Relaxed structures from a DFT study of a Ga dangling bond (backed by three N) near the interface of Si3N4 on the polar faces of GaN

They can include metastable forms and reference structures, such as a clean host or a free molecule. Learned potentials proposed many of the starting structures, and made any amorphous part.

A periodic cell (Ga75H20N146Si50, charge +1), relaxed in r2SCAN:
291
Lattice="11.4786 0 0 -0.4415 11.4701 0 -0.2932 -0.2245 23.9293" pbc="T T T"
H 7.251 10.307 0.025
N 10.159 1.232 0.449
N 0.032 6.63 0.544
N 9.182 4.404 0.688
N 1.685 0.435 0.85
N 6.993 1.968 0.802
N 3.838 2.715 0.839
N 0.761 3.567 0.839
N 6.129 4.981 0.76
N 2.166 8.86 0.832
N 10.539 9.638 0.786
N 4.301 11.094 0.783
N 3.056 5.778 0.869
N 8.303 7.357 0.927
N 5.265 8.081 0.893
N 7.418 10.407 1.015
Ga 8.738 2.5 1.25
Ga 10.134 7.841 1.343
Ga 9.233 10.975 1.319
Ga 6.528 0.275 1.446
Ga 0.401 1.682 1.361
Ga 5.691 3.174 1.405
Ga 10.95 4.877 1.418
Ga 4.753 6.264 1.408
Ga 1.783 7.032 1.361
Ga 0.841 10.185 1.387
Ga 3.373 0.903 1.456
Ga 2.582 4.086 1.463
Ga 7.843 5.562 1.454
Ga 3.917 9.34 1.49
Ga 6.999 8.617 1.557
N 0.356 1.746 3.345
N 8.797 2.507 3.274
N 10.968 4.836 3.342
N 10.106 7.851 3.31
N 9.222 10.943 3.303
N 6.534 0.2 3.403
N 3.474 0.951 3.41
N 5.655 3.264 3.369
N 2.57 4.005 3.411
N 7.875 5.553 3.378
N 4.817 6.321 3.382
N 1.693 7.095 3.351
N 3.91 9.368 3.412
N 0.816 10.128 3.367
N 7.003 8.617 3.463
Ga 1.682 0.455 3.986
Ga 10.092 1.241 3.992
Ga 7.013 2 3.954
Ga 3.903 2.738 4.023
Ga 0.803 3.514 3.996
Ga 9.21 4.271 3.976
Ga 6.103 5.034 4.014
Ga 3.026 5.813 3.973
Ga -0.051 6.608 4.009
Ga 8.352 7.339 4.011
Ga 2.124 8.866 4.017
Ga 10.531 9.65 3.972
Ga 7.456 10.431 4.003
Ga 5.23 8.087 4.053
Ga 4.346 11.16 4.052
N 7.01 1.992 5.933
N 9.215 4.28 5.934
N 3.025 5.813 5.944
N 10.53 9.653 5.939
N 1.688 0.464 5.974
N 10.097 1.229 5.97
N 3.906 2.747 5.979
N 0.811 3.515 5.965
N 6.116 5.038 5.96
N -0.064 6.591 5.961
N 8.345 7.35 5.957
N 5.229 8.102 5.991
N 2.133 8.881 5.971
N 7.457 10.419 5.96
N 4.346 11.164 6.001
Ga 6.563 0.213 6.595
Ga 3.454 0.971 6.612
Ga 0.381 1.737 6.62
Ga 8.762 2.5 6.58
Ga 5.677 3.25 6.586
Ga 2.587 4.034 6.585
Ga 10.976 4.801 6.576
Ga 7.884 5.56 6.557
Ga 4.788 6.307 6.592
Ga 1.715 7.091 6.586
Ga 10.103 7.883 6.595
Ga 7.005 8.629 6.571
Ga 3.898 9.375 6.608
Ga 0.81 10.151 6.612
Ga 9.216 10.912 6.604
N 8.759 2.504 8.546
N 5.67 3.244 8.543
N 10.988 4.808 8.537
N 7.883 5.572 8.499
N 4.795 6.297 8.544
N 1.721 7.095 8.533
N 7 8.633 8.519
N 6.553 0.2 8.563
N 3.456 0.974 8.58
N 0.392 1.737 8.643
N 2.592 4.032 8.553
N 10.11 7.915 8.551
N 3.895 9.364 8.552
N 0.819 10.149 8.598
N 9.217 10.912 8.578
Ga 9.203 4.312 9.125
Ga -0.05 6.619 9.133
Ga 8.336 7.36 9.118
Ga 5.239 8.089 9.137
Ga 1.735 0.427 9.245
Ga 10.062 1.225 9.172
Ga 6.989 1.984 9.187
Ga 3.907 2.76 9.214
Ga 0.844 3.564 9.186
Ga 6.132 5.025 9.153
Ga 3.024 5.816 9.193
Ga 2.143 8.86 9.223
Ga 7.442 10.398 9.188
Ga 4.329 11.142 9.176
Ga 10.547 9.681 9.287
N 9.201 4.345 11.05
N 8.348 7.382 11.034
N 6.145 4.99 11.106
N 3.011 5.812 11.14
N -0.053 6.645 11.054
N 5.249 8.056 11.075
N 4.276 11.102 11.115
N 10.071 1.242 11.179
N 7.001 1.964 11.158
N 3.901 2.762 11.172
N 0.841 3.565 11.242
N 2.148 8.843 11.182
N 7.437 10.401 11.159
N 1.722 0.433 11.317
N 10.559 9.749 11.327
Ga 0.385 1.747 11.473
Ga 6.481 0.158 11.718
Ga 8.762 2.584 11.708
Ga 10.946 4.896 11.657
Ga 7.87 5.632 11.718
Ga 4.805 6.262 11.705
Ga 10.091 7.898 11.735
Ga 7 8.589 11.705
Ga 5.677 3.227 11.78
Ga 1.681 7.056 11.819
Ga 3.937 9.287 11.759
Ga 3.52 0.978 11.883
Ga 2.636 4.072 11.929
Ga 9.125 10.976 11.902
Ga 0.923 10.077 12.04
N 6.105 -0.007 13.545
H 3.768 1.126 13.46
N 8.983 2.942 13.552
N 10.799 5.203 13.585
N 8.087 5.771 13.632
N 5.019 6.103 13.599
N 10 7.819 13.63
N 6.988 8.281 13.592
N 1.405 7.123 13.738
N 4.06 8.681 13.745
N 2.961 4.279 13.793
N 9.034 -0.019 13.936
N 5.585 3.133 13.863
H -0.01 4.527 13.991
N 1.564 9.805 13.961
H 6.554 3.382 14.095
Si 9.159 4.573 14.084
H 4.263 9.616 14.135
Si 8.403 7.418 14.154
Si 5.499 7.61 14.198
Si -0.214 6.838 14.27
Si 4.566 4.651 14.357
H 0.501 2.57 14.524
Si 2.388 8.326 14.487
H 9.32 10.948 14.501
Si 5.597 1.322 14.578
Si 6.959 11.162 14.619
Si 8.833 1.709 14.717
N 0.555 3.386 15.121
N 7.258 1.367 15.274
Si 2.181 3.906 15.258
Si 0.885 10.584 15.253
N 1.494 0.806 15.455
N 9.209 4.317 15.747
N 10.664 10.622 15.686
N 3.36 2.727 15.833
N 4.649 0.447 15.894
N 10.105 1.824 15.899
N 5.693 7.641 15.907
N 8.47 7.854 15.858
N 6.588 10.165 15.926
N -0.387 6.784 16.015
N 4.706 4.82 16.085
Si 10.619 3.449 16.169
N 2.8 8.036 16.172
Si -0.117 0.781 16.296
Si 3.006 1.165 16.259
H 9.046 5.099 16.369
N 1.949 5.249 16.383
Si 7.038 8.579 16.448
Si 9.804 7.575 16.903
Si 4.374 7.917 16.904
N 1.299 10.042 16.894
Si 5.269 10.856 16.922
Si 4.53 3.326 16.977
H 6.425 2.058 17.071
Si 3.443 5.383 17.2
Si 0.501 5.745 17.154
Si -0.357 10.181 17.31
N 4.248 9.568 17.528
N 11.083 4.195 17.606
Si 2.513 9.164 17.606
N 5.686 2.347 17.716
H 6.813 6.033 17.835
N 2.569 1.343 17.904
N 10.31 8.9 17.947
N -0.147 0.301 18.007
N 9.399 6.419 18.087
N 4.06 6.686 18.099
N 6.849 0.111 18.172
N 3.483 3.987 18.186
N 7.086 8.758 18.156
H 2.063 0.588 18.341
N 0.607 6.736 18.587
H 8.724 2.129 18.69
Si 7.926 5.977 18.796
Si 2.664 2.715 18.928
Si 7.368 10.351 18.885
Si 10.062 3.873 19.05
N 9.646 2.192 19.112
Si 5.902 1.263 19.154
N 8.355 4.411 19.334
N 2.103 8.842 19.334
Si 10.359 0.672 19.427
Si 10.567 6.499 19.375
N 8.977 10.66 19.504
Si 6.502 8.113 19.724
Si 10.107 9.283 19.652
Si 4.277 6.263 19.827
Si 1.606 7.257 19.943
N 4.972 -0.084 19.95
N 1.3 3.014 19.966
N 3.822 2.278 20.097
N 10.931 4.962 20.072
N 5.426 4.887 20.16
N 7.498 6.847 20.248
N 2.566 5.848 20.271
N 9.897 7.756 20.319
N 4.893 7.911 20.272
N 6.638 9.743 20.321
N 6.401 2.459 20.368
Si 7.115 4.024 20.437
N 2.139 0.31 20.502
Si 1.127 4.641 20.614
N -0.031 9.878 20.603
Si 1.715 10.054 20.587
Si 4.893 3.353 20.749
Si 3.773 0.726 20.795
Si 4.778 9.723 20.808
N 10.986 0.925 21.138
Si 1.128 1.587 21.057
H -0.391 10.691 21.121
Si 8.692 7.359 21.474
H 0.164 8.222 21.52
N 0.704 7.358 21.56
N 3.134 9.867 21.68
Si 7.258 10.083 21.922
N 8.363 0.275 22.151
N 7.361 4.293 22.174
N 0.774 4.821 22.323
N 8.203 8.734 22.324
N 4.511 3.628 22.407
N 9.547 6.016 22.364
N 5.527 10.137 22.408
H 7.561 0.817 22.496
N 4.074 0.932 22.47
Si 9.801 1.252 22.503
N 1.672 2.291 22.54
N 10.119 3.026 22.522
H 5.489 6.113 22.557
Si -0.162 6.23 22.649
Si 8.967 4.388 22.838
Si 5.782 4.716 22.938
Si 3.425 2.399 23.047
Si 0.378 3.345 23.044
Si 4.049 10.821 22.961
H 1.931 8.637 23.739
H 10.177 9.401 23.694
H 7.955 7.291 23.845
H 5.011 7.915 23.803

A periodic cell (Ga75H20N146Si50, net moment 1 μB), relaxed in r2SCAN:
291
Lattice="11.4786 0 0 -0.4415 11.4701 0 -0.2932 -0.2245 23.9293" pbc="T T T"
H 7.249 10.304 0.022
N 10.161 1.231 0.445
N 0.034 6.629 0.543
N 9.184 4.404 0.685
N 1.687 0.434 0.841
N 6.994 1.966 0.797
N 3.84 2.714 0.838
N 0.763 3.567 0.836
N 6.132 4.98 0.761
N 2.169 8.859 0.831
N 10.541 9.637 0.784
N 4.304 11.092 0.781
N 3.059 5.778 0.863
N 8.306 7.357 0.927
N 5.267 8.08 0.893
N 7.42 10.405 1.012
Ga 8.739 2.499 1.252
Ga 10.137 7.841 1.348
Ga 9.235 10.974 1.319
Ga 6.53 0.275 1.448
Ga 0.404 1.68 1.36
Ga 5.693 3.172 1.408
Ga 10.951 4.875 1.419
Ga 4.754 6.263 1.412
Ga 1.786 7.031 1.364
Ga 0.843 10.184 1.387
Ga 3.374 0.902 1.456
Ga 2.585 4.087 1.464
Ga 7.846 5.561 1.458
Ga 3.919 9.34 1.493
Ga 7.001 8.616 1.559
N 0.359 1.744 3.338
N 8.799 2.507 3.27
N 10.97 4.835 3.339
N 10.109 7.85 3.31
N 9.223 10.941 3.299
N 6.536 0.199 3.402
N 3.476 0.951 3.406
N 5.657 3.263 3.369
N 2.573 4.005 3.407
N 7.877 5.552 3.379
N 4.818 6.32 3.383
N 1.696 7.093 3.35
N 3.912 9.367 3.412
N 0.817 10.127 3.362
N 7.005 8.616 3.463
Ga 1.684 0.454 3.99
Ga 10.095 1.24 3.994
Ga 7.016 1.999 3.962
Ga 3.904 2.737 4.029
Ga 0.806 3.512 3.999
Ga 9.213 4.27 3.982
Ga 6.104 5.033 4.02
Ga 3.027 5.81 3.982
Ga -0.049 6.606 4.015
Ga 8.354 7.338 4.016
Ga 2.124 8.865 4.022
Ga 10.534 9.65 3.978
Ga 7.459 10.431 4.009
Ga 5.232 8.086 4.058
Ga 4.347 11.161 4.058
N 7.013 1.992 5.933
N 9.218 4.278 5.934
N 3.025 5.811 5.947
N 10.533 9.653 5.939
N 1.691 0.462 5.963
N 10.098 1.228 5.958
N 3.906 2.747 5.979
N 0.813 3.515 5.955
N 6.119 5.037 5.961
N -0.062 6.588 5.962
N 8.347 7.349 5.957
N 5.23 8.101 5.991
N 2.133 8.882 5.972
N 7.46 10.42 5.961
N 4.346 11.165 6.002
Ga 6.564 0.213 6.601
Ga 3.449 0.971 6.625
Ga 0.384 1.736 6.628
Ga 8.769 2.496 6.591
Ga 5.678 3.248 6.593
Ga 2.582 4.029 6.599
Ga 10.983 4.794 6.59
Ga 7.888 5.557 6.564
Ga 4.788 6.305 6.6
Ga 1.716 7.091 6.594
Ga 10.107 7.883 6.602
Ga 7.008 8.63 6.577
Ga 3.898 9.376 6.614
Ga 0.813 10.158 6.626
Ga 9.221 10.918 6.615
N 8.769 2.5 8.546
N 5.674 3.242 8.545
N 10.995 4.798 8.541
N 7.885 5.571 8.501
N 4.794 6.295 8.546
N 1.722 7.096 8.536
N 7.002 8.634 8.521
N 6.553 0.2 8.563
N 3.448 0.974 8.583
N 0.396 1.735 8.604
N 2.585 4.026 8.557
N 10.114 7.912 8.551
N 3.896 9.363 8.553
N 0.822 10.159 8.601
N 9.223 10.92 8.578
Ga 9.21 4.307 9.13
Ga -0.05 6.608 9.139
Ga 8.339 7.36 9.122
Ga 5.24 8.089 9.142
Ga 10.1 1.235 9.214
Ga 7 1.984 9.192
Ga 3.904 2.758 9.218
Ga 0.839 3.525 9.24
Ga 6.134 5.024 9.156
Ga 3.018 5.808 9.199
Ga 2.139 8.866 9.227
Ga 7.451 10.403 9.191
Ga 4.322 11.147 9.177
Ga 1.71 0.454 9.299
Ga 10.551 9.685 9.289
N 8.349 7.383 11.037
N 9.202 4.346 11.054
N 6.147 4.992 11.106
N 3.013 5.811 11.143
N -0.056 6.645 11.058
N 5.252 8.055 11.078
N 4.283 11.1 11.114
N 10.082 1.251 11.167
N 7 1.964 11.159
N 3.904 2.764 11.174
N 0.838 3.553 11.231
N 2.151 8.839 11.183
N 7.441 10.399 11.158
N 1.729 0.437 11.301
N 10.561 9.747 11.321
Ga 6.486 0.156 11.713
Ga 8.78 2.571 11.702
Ga 10.964 4.878 11.652
Ga 7.875 5.629 11.716
Ga 4.804 6.258 11.704
Ga 10.095 7.903 11.733
Ga 7.004 8.593 11.705
Ga 5.677 3.226 11.778
Ga 1.68 7.055 11.816
Ga 3.937 9.288 11.754
Ga 3.508 0.975 11.867
Ga 0.372 1.74 11.927
Ga 2.608 4.062 11.921
Ga 9.138 11.003 11.881
Ga 0.932 10.106 12.021
N 6.099 -0.033 13.539
H 3.847 1.145 13.459
N 8.943 2.95 13.555
N 10.792 5.202 13.585
N 8.082 5.778 13.633
N 5.015 6.1 13.6
N 9.999 7.822 13.631
N 6.985 8.282 13.595
N 1.404 7.12 13.739
N 4.06 8.676 13.745
N 2.954 4.272 13.794
N 9.02 -0.014 13.936
N 5.58 3.135 13.857
H -0.016 4.535 13.997
N 1.57 9.806 13.962
H 6.551 3.374 14.094
Si 9.149 4.573 14.082
Si 8.403 7.42 14.149
H 4.264 9.613 14.127
Si 5.497 7.607 14.195
Si -0.217 6.835 14.264
H 0.448 2.641 14.427
Si 4.56 4.644 14.35
Si 5.562 1.307 14.546
Si 2.386 8.327 14.482
H 9.314 10.958 14.488
Si 6.95 11.163 14.616
Si 8.817 1.708 14.709
N 0.546 3.378 15.131
Si 0.887 10.586 15.249
N 7.234 1.363 15.263
Si 2.172 3.892 15.254
N 1.502 0.799 15.479
N 9.204 4.324 15.748
N 10.664 10.626 15.68
N 3.36 2.721 15.838
N 4.64 0.435 15.895
N 10.084 1.824 15.904
N 5.692 7.637 15.907
N 8.469 7.854 15.858
N 6.584 10.163 15.927
N -0.387 6.783 16.014
N 4.706 4.817 16.083
Si 10.611 3.446 16.163
N 2.8 8.031 16.171
Si -0.117 0.79 16.275
Si 3.006 1.16 16.268
H 9.054 5.113 16.362
N 1.948 5.238 16.388
Si 7.036 8.578 16.443
Si 9.805 7.577 16.898
Si 4.373 7.914 16.902
N 1.292 10.03 16.895
Si 5.264 10.852 16.915
Si 4.531 3.323 16.972
H 6.41 2.038 17.052
Si 0.499 5.74 17.148
Si 3.443 5.378 17.195
Si -0.362 10.188 17.302
N 4.247 9.563 17.532
N 11.075 4.193 17.605
Si 2.51 9.159 17.601
N 5.686 2.34 17.711
H 6.81 6.036 17.837
N 2.578 1.339 17.917
N 10.308 8.904 17.944
N -0.15 0.307 18
N 9.397 6.423 18.087
N 4.06 6.681 18.098
N 6.851 0.107 18.171
N 3.49 3.985 18.19
N 7.087 8.755 18.154
H 2.041 0.596 18.337
N 0.606 6.733 18.586
H 8.738 2.126 18.654
Si 7.926 5.979 18.793
Si 2.666 2.715 18.929
Si 7.37 10.349 18.881
Si 10.061 3.873 19.046
Si 5.91 1.262 19.147
N 9.64 2.193 19.119
N 8.354 4.413 19.333
N 2.104 8.839 19.335
Si 10.36 0.673 19.419
Si 10.567 6.499 19.371
N 8.978 10.66 19.505
Si 10.11 9.284 19.647
Si 6.502 8.113 19.72
Si 4.276 6.263 19.822
Si 1.605 7.255 19.94
N 4.975 -0.079 19.951
N 1.296 3.014 19.963
N 3.811 2.286 20.113
N 10.927 4.963 20.071
N 5.427 4.889 20.162
N 7.499 6.848 20.248
N 2.565 5.847 20.271
N 9.9 7.757 20.318
N 4.893 7.91 20.27
N 6.639 9.742 20.319
N 6.398 2.461 20.364
Si 7.115 4.024 20.434
N 2.14 0.308 20.507
Si 1.123 4.641 20.61
N -0.029 9.878 20.601
Si 1.717 10.053 20.584
Si 4.893 3.356 20.75
Si 3.774 0.729 20.794
Si 4.779 9.725 20.804
N 10.987 0.926 21.136
Si 1.128 1.588 21.054
H -0.389 10.693 21.116
Si 8.694 7.36 21.471
H 0.165 8.223 21.52
N 0.706 7.358 21.561
N 3.136 9.867 21.678
Si 7.26 10.084 21.918
N 8.364 0.275 22.15
N 7.364 4.291 22.172
N 0.773 4.821 22.32
N 8.205 8.735 22.321
N 4.516 3.628 22.409
N 9.548 6.017 22.363
N 5.529 10.137 22.406
H 7.564 0.814 22.504
N 4.077 0.931 22.471
Si 9.803 1.251 22.501
N 1.675 2.292 22.537
N 10.121 3.026 22.521
H 5.496 6.112 22.559
Si -0.161 6.231 22.649
Si 8.969 4.388 22.837
Si 5.786 4.715 22.94
Si 3.428 2.399 23.046
Si 0.381 3.345 23.043
Si 4.051 10.82 22.96
H 1.934 8.634 23.738
H 10.177 9.397 23.692
H 7.958 7.288 23.845
H 5.013 7.913 23.803

A periodic cell (Ga75H20N146Si50, charge -1), relaxed in r2SCAN:
291
Lattice="11.4786 0 0 -0.4415 11.4701 0 -0.2932 -0.2245 23.9293" pbc="T T T"
H 7.251 10.304 0.02
N 10.163 1.232 0.442
N 0.035 6.63 0.542
N 9.185 4.405 0.683
N 1.689 0.433 0.834
N 6.995 1.966 0.79
N 3.84 2.715 0.836
N 0.764 3.567 0.834
N 6.135 4.981 0.761
N 2.171 8.858 0.828
N 10.542 9.637 0.78
N 4.305 11.091 0.78
N 3.061 5.778 0.857
N 8.307 7.357 0.924
N 5.268 8.08 0.891
N 7.421 10.406 1.01
Ga 8.74 2.499 1.252
Ga 10.138 7.841 1.349
Ga 9.236 10.974 1.319
Ga 6.532 0.275 1.448
Ga 0.407 1.679 1.359
Ga 5.695 3.172 1.408
Ga 10.953 4.875 1.418
Ga 4.755 6.262 1.414
Ga 1.787 7.03 1.365
Ga 0.845 10.185 1.387
Ga 3.374 0.902 1.455
Ga 2.587 4.088 1.463
Ga 7.848 5.562 1.459
Ga 3.92 9.34 1.493
Ga 7.002 8.617 1.559
N 0.361 1.744 3.332
N 8.8 2.507 3.265
N 10.971 4.835 3.336
N 1.697 7.093 3.347
N 10.11 7.85 3.307
N 9.225 10.941 3.294
N 6.537 0.2 3.398
N 3.478 0.951 3.402
N 5.659 3.263 3.365
N 2.574 4.006 3.403
N 7.878 5.553 3.377
N 4.819 6.32 3.381
N 3.913 9.367 3.41
N 0.819 10.126 3.357
N 7.006 8.616 3.461
Ga 1.685 0.454 3.993
Ga 10.097 1.241 3.995
Ga 7.017 1.999 3.965
Ga 3.905 2.737 4.03
Ga 0.807 3.511 4.001
Ga 9.214 4.27 3.984
Ga 6.106 5.032 4.023
Ga 3.028 5.81 3.987
Ga -0.048 6.605 4.018
Ga 8.356 7.338 4.019
Ga 2.125 8.865 4.025
Ga 10.536 9.65 3.98
Ga 7.461 10.431 4.01
Ga 5.233 8.086 4.061
Ga 4.348 11.161 4.06
N 7.013 1.992 5.929
N 0.814 3.514 5.949
N 9.219 4.279 5.928
N 3.026 5.81 5.946
N 10.534 9.652 5.934
N 1.693 0.462 5.957
N 10.099 1.229 5.95
N 3.908 2.747 5.974
N 6.119 5.037 5.96
N -0.061 6.587 5.959
N 8.348 7.349 5.955
N 5.232 8.1 5.991
N 2.134 8.88 5.969
N 7.461 10.42 5.957
N 4.348 11.164 5.998
Ga 6.566 0.213 6.607
Ga 3.449 0.971 6.631
Ga 0.386 1.736 6.637
Ga 8.771 2.496 6.595
Ga 5.678 3.247 6.599
Ga 2.58 4.027 6.608
Ga 10.985 4.791 6.597
Ga 7.891 5.556 6.569
Ga 4.788 6.304 6.606
Ga 1.716 7.09 6.601
Ga 10.109 7.883 6.607
Ga 7.01 8.631 6.583
Ga 3.898 9.376 6.619
Ga 0.814 10.159 6.632
Ga 9.224 10.919 6.619
N 8.769 2.503 8.538
N 5.676 3.242 8.545
N 10.996 4.795 8.537
N 7.885 5.572 8.501
N 4.793 6.296 8.547
N 1.722 7.095 8.538
N 10.115 7.909 8.549
N 7.003 8.635 8.521
N 6.556 0.199 8.562
N 3.451 0.975 8.577
N 0.399 1.733 8.592
N 2.585 4.023 8.554
N 3.897 9.363 8.553
N 0.823 10.158 8.594
N 9.226 10.919 8.569
Ga 9.214 4.304 9.135
Ga -0.05 6.6 9.146
Ga 8.341 7.361 9.127
Ga 5.24 8.09 9.147
Ga 10.108 1.239 9.235
Ga 7.007 1.984 9.199
Ga 3.902 2.757 9.223
Ga 6.135 5.023 9.161
Ga 3.015 5.801 9.208
Ga 2.135 8.868 9.233
Ga 7.46 10.407 9.197
Ga 4.322 11.151 9.181
Ga 1.707 0.459 9.324
Ga 0.838 3.511 9.275
Ga 10.554 9.688 9.292
N 8.349 7.383 11.039
N 9.201 4.348 11.056
N 6.148 4.994 11.107
N 3.017 5.809 11.148
N -0.06 6.646 11.062
N 5.254 8.054 11.08
N 4.295 11.098 11.114
N 10.069 1.255 11.15
N 6.995 1.967 11.161
N 3.905 2.767 11.178
N 0.836 3.556 11.225
N 2.152 8.832 11.187
N 7.449 10.395 11.159
N 1.747 0.425 11.282
N 10.562 9.744 11.313
Ga 6.497 0.155 11.713
Ga 8.795 2.561 11.702
Ga 10.978 4.859 11.65
Ga 7.88 5.627 11.715
Ga 4.802 6.256 11.705
Ga 10.099 7.908 11.733
Ga 7.006 8.598 11.707
Ga 3.498 0.974 11.848
Ga 5.676 3.227 11.779
Ga 1.679 7.051 11.815
Ga 3.936 9.289 11.751
Ga 2.58 4.049 11.922
Ga 9.155 11.027 11.873
Ga 0.935 10.129 12.01
Ga 0.361 1.702 12.223
N 6.095 -0.056 13.536
H 3.921 1.165 13.465
N 8.897 2.96 13.559
N 10.787 5.197 13.588
N 8.079 5.784 13.634
N 5.013 6.099 13.603
N 10 7.822 13.633
N 6.983 8.283 13.598
N 1.402 7.118 13.742
N 4.06 8.672 13.748
N 2.948 4.271 13.8
N 9.004 -0.008 13.942
N 5.577 3.142 13.853
H -0.023 4.529 13.998
N 1.576 9.806 13.966
H 6.548 3.371 14.092
Si 9.139 4.573 14.082
Si 8.402 7.422 14.147
H 4.265 9.612 14.123
Si 5.496 7.605 14.194
Si 4.555 4.641 14.347
Si -0.219 6.829 14.261
H 0.428 2.666 14.376
Si 5.526 1.293 14.516
Si 2.383 8.328 14.48
H 9.31 10.971 14.479
Si 6.942 11.168 14.62
Si 8.801 1.709 14.705
N 0.54 3.368 15.146
Si 0.886 10.59 15.245
N 7.21 1.363 15.257
Si 2.162 3.88 15.255
N 1.511 0.792 15.515
N 10.661 10.631 15.676
N 3.361 2.717 15.845
N 9.202 4.332 15.751
N 4.631 0.423 15.899
N 10.062 1.826 15.916
N 5.692 7.634 15.909
N 8.469 7.856 15.858
N 6.579 10.161 15.931
N -0.387 6.782 16.016
N 4.708 4.815 16.084
Si 10.606 3.445 16.16
N 2.802 8.027 16.173
Si -0.12 0.801 16.256
Si 3.009 1.156 16.282
H 9.063 5.127 16.359
N 1.949 5.232 16.396
Si 7.035 8.578 16.44
Si 9.807 7.58 16.895
Si 4.372 7.912 16.902
N 1.282 10.016 16.896
Si 5.258 10.849 16.91
H 6.396 2.02 17.034
Si 4.534 3.321 16.969
Si 0.498 5.735 17.146
Si 3.446 5.374 17.194
Si -0.368 10.195 17.294
N 4.245 9.559 17.54
N 11.066 4.194 17.609
Si 2.506 9.155 17.596
N 5.689 2.335 17.708
H 6.806 6.037 17.84
N 2.589 1.335 17.935
N 10.304 8.909 17.942
N -0.154 0.312 17.997
N 9.395 6.429 18.088
N 4.062 6.678 18.1
N 6.854 0.104 18.171
N 3.5 3.984 18.196
N 7.088 8.753 18.155
H 2.015 0.606 18.332
H 8.759 2.123 18.609
N 0.605 6.731 18.588
Si 7.926 5.983 18.792
Si 2.668 2.718 18.933
Si 7.372 10.347 18.878
Si 10.059 3.874 19.044
Si 5.92 1.261 19.141
N 9.633 2.193 19.128
N 8.352 4.417 19.332
N 2.105 8.837 19.338
Si 10.36 0.675 19.413
Si 10.565 6.5 19.369
N 8.977 10.66 19.508
Si 10.112 9.286 19.642
Si 6.501 8.114 19.718
Si 4.275 6.264 19.82
Si 1.604 7.255 19.938
N 4.977 -0.072 19.953
N 1.29 3.016 19.961
N 3.798 2.297 20.133
N 10.922 4.964 20.074
N 5.428 4.892 20.167
N 7.499 6.85 20.249
N 2.564 5.847 20.273
N 9.902 7.76 20.318
N 4.894 7.911 20.272
N 6.638 9.743 20.318
N 6.394 2.464 20.362
Si 7.114 4.026 20.432
N 2.141 0.308 20.514
Si 1.119 4.642 20.608
N -0.029 9.879 20.602
Si 1.717 10.053 20.583
Si 3.775 0.733 20.795
Si 4.893 3.359 20.753
Si 4.781 9.729 20.801
N 10.987 0.929 21.134
Si 1.129 1.589 21.052
H -0.388 10.695 21.114
Si 8.696 7.364 21.469
H 0.166 8.224 21.522
N 0.706 7.36 21.564
N 3.139 9.867 21.678
Si 7.261 10.086 21.915
N 8.363 0.277 22.149
N 7.365 4.29 22.172
N 0.772 4.823 22.319
N 8.207 8.738 22.32
N 4.521 3.63 22.414
N 9.547 6.02 22.364
N 5.531 10.139 22.405
H 7.565 0.813 22.512
N 4.079 0.932 22.473
Si 9.804 1.253 22.497
N 1.675 2.295 22.536
N 10.121 3.028 22.52
H 5.501 6.114 22.561
Si -0.161 6.232 22.649
Si 8.97 4.39 22.836
Si 5.79 4.716 22.941
Si 3.43 2.4 23.044
Si 0.382 3.346 23.042
Si 4.052 10.821 22.959
H 1.936 8.633 23.736
H 10.178 9.398 23.688
H 7.96 7.288 23.843
H 5.013 7.912 23.801
